Relaxed crystal structures

RuSb (P6/mmm), relaxed in r2SCAN:
{"group": "P6/mmm", "cell": {"a": 5.685, "c": 4.159}, "sites": [["Ru", "3f", 0.5, 0, 0], ["Sb", "1a", 0, 0, 0], ["Sb", "2d", "1/3", "2/3", 0.5]]}

LiRu2Ir (P3m1), relaxed in r2SCAN:
{"group": "P3m1", "cell": {"a": 2.693, "c": 8.774}, "sites": [["Li", "1a", 0, 0, 0], ["Ir", "1b", "1/3", "2/3", 0.2521], ["Ru", "1a", 0, 0, 0.4984], ["Ru", "1b", "1/3", "2/3", 0.7319]]}

Li2ReRu2Ir3 (P-6m2), relaxed in r2SCAN:
{"group": "P-6m2", "cell": {"a": 2.696, "c": 17.491}, "sites": [["Ir", "1a", 0, 0, 0], ["Li", "2h", "1/3", "2/3", 0.1237], ["Ir", "2g", 0, 0, 0.252], ["Ru", "2h", "1/3", "2/3", 0.3771], ["Re", "1b", 0, 0, 0.5]]}

Li2ReRu2Rh3 (P-6m2), relaxed in r2SCAN:
{"group": "P-6m2", "cell": {"a": 2.699, "c": 17.355}, "sites": [["Rh", "1a", 0, 0, 0], ["Li", "2h", "1/3", "2/3", 0.1232], ["Rh", "2g", 0, 0, 0.2512], ["Ru", "2h", "1/3", "2/3", 0.377], ["Re", "1b", 0, 0, 0.5]]}

Li2Ru4RhIr (P3m1), relaxed in r2SCAN:
{"group": "P3m1", "cell": {"a": 2.682, "c": 17.413}, "sites": [["Ir", "1a", 0, 0, 0], ["Li", "1b", "1/3", "2/3", 0.1246], ["Rh", "1a", 0, 0, 0.2528], ["Ru", "1b", "1/3", "2/3", 0.3766], ["Ru", "1a", 0, 0, 0.498], ["Ru", "1b", "1/3", "2/3", 0.621], ["Ru", "1a", 0, 0, 0.7411], ["Li", "1b", "1/3", "2/3", 0.8768]]}

LiRu2Rh (P3m1), relaxed in r2SCAN:
{"group": "P3m1", "cell": {"a": 2.684, "c": 17.351}, "sites": [["Rh", "1a", 0, 0, 0], ["Li", "1b", "1/3", "2/3", 0.1237], ["Rh", "1a", 0, 0, 0.2521], ["Ru", "1b", "1/3", "2/3", 0.3762], ["Ru", "1a", 0, 0, 0.4981], ["Ru", "1b", "1/3", "2/3", 0.6214], ["Ru", "1a", 0, 0, 0.7418], ["Li", "1b", "1/3", "2/3", 0.8777]]}

Li2ReRu2Rh3 (P3m1), relaxed in r2SCAN:
{"group": "P3m1", "cell": {"a": 2.699, "c": 17.341}, "sites": [["Rh", "1a", 0, 0, 0], ["Li", "1b", "1/3", "2/3", 0.123], ["Rh", "1a", 0, 0, 0.2513], ["Ru", "1c", "2/3", "1/3", 0.3771], ["Re", "1a", 0, 0, 0.5001], ["Ru", "1c", "2/3", "1/3", 0.6235], ["Rh", "1a", 0, 0, 0.749], ["Li", "1c", "2/3", "1/3", 0.8769]]}

CsRuHgAs (Pmmn), relaxed in r2SCAN:
{"group": "Pmmn", "origin": 2, "cell": {"a": 4.121, "b": 4.161, "c": 13.989}, "sites": [["Hg", "2b", 0.25, 0.75, 0.0222], ["Ru", "2b", 0.25, 0.75, 0.5006], ["Cs", "2a", 0.25, 0.25, 0.2565], ["As", "2a", 0.25, 0.25, 0.5908]]}

KRuHgAs (P4/nmm), relaxed in r2SCAN:
{"group": "P4/nmm", "origin": 2, "cell": {"a": 4.162, "c": 12.068}, "sites": [["K", "2c", 0.25, 0.25, 0.2461], ["Ru", "2a", 0.75, 0.25, 0], ["Hg", "2b", 0.75, 0.25, 0.5], ["As", "2c", 0.25, 0.25, 0.8978]]}

NaRuHgAs (P4/nmm), relaxed in PBEsol:
{"group": "P4/nmm", "origin": 2, "cell": {"a": 4.084, "c": 10.089}, "sites": [["Na", "2c", 0.25, 0.25, 0.2421], ["Ru", "2a", 0.75, 0.25, 0], ["Hg", "2b", 0.75, 0.25, 0.5], ["As", "2c", 0.25, 0.25, 0.8711]]}

BaRuHgGe (P4/nmm), relaxed in PBEsol:
{"group": "P4/nmm", "origin": 2, "cell": {"a": 4.352, "c": 10.873}, "sites": [["Ba", "2c", 0.25, 0.25, 0.2393], ["Ru", "2a", 0.75, 0.25, 0], ["Hg", "2b", 0.75, 0.25, 0.5], ["Ge", "2c", 0.25, 0.25, 0.9002]]}

CsRuHgAs (P4/nmm), relaxed in r2SCAN:
{"group": "P4/nmm", "origin": 2, "cell": {"a": 4.12, "c": 13.462}, "sites": [["Hg", "2c", 0.25, 0.25, 0.9593], ["Ru", "2b", 0.75, 0.25, 0.5], ["Cs", "2c", 0.25, 0.25, 0.2442], ["As", "2c", 0.25, 0.25, 0.5954]]}

CsRuHgAs (P4/nmm), relaxed in PBEsol:
{"group": "P4/nmm", "origin": 2, "cell": {"a": 4.054, "c": 13.252}, "sites": [["Hg", "2c", 0.25, 0.25, 0.9617], ["Ru", "2b", 0.75, 0.25, 0.5], ["Cs", "2c", 0.25, 0.25, 0.2421], ["As", "2c", 0.25, 0.25, 0.5999]]}

RbRuHgAs (P4/nmm), relaxed in PBEsol:
{"group": "P4/nmm", "origin": 2, "cell": {"a": 4.028, "c": 12.752}, "sites": [["Hg", "2c", 0.25, 0.25, 0.9575], ["Ru", "2b", 0.75, 0.25, 0.5], ["Rb", "2c", 0.25, 0.25, 0.2442], ["As", "2c", 0.25, 0.25, 0.6051]]}

CsRuHgAs (P4/nmm), relaxed in r2SCAN:
{"group": "P4/nmm", "origin": 2, "cell": {"a": 4.108, "c": 13.627}, "sites": [["Cs", "2c", 0.25, 0.25, 0.2538], ["Ru", "2a", 0.75, 0.25, 0], ["Hg", "2c", 0.25, 0.25, 0.5407], ["As", "2c", 0.25, 0.25, 0.905]]}

CsRuHgAs (Cmce), relaxed in r2SCAN:
{"group": "Cmce", "cell": {"a": 27.303, "b": 5.905, "c": 5.905}, "sites": [["Cs", "8d", 0.126, 0, 0], ["Ru", "8e", 0.25, 0.25, 0.25], ["Hg", "8f", 0, 0.1874, 0.3126], ["As", "8d", 0.2952, 0, 0]]}

CsRuHgAs (Cmcm), relaxed in r2SCAN:
{"group": "Cmcm", "cell": {"a": 4.05, "b": 29.275, "c": 4.115}, "sites": [["Hg", "4c", 0, 0.0375, 0.25], ["Cs", "4c", 0, 0.369, 0.25], ["As", "4c", 0, 0.2052, 0.25], ["Ru", "4c", 0, 0.7505, 0.25]]}
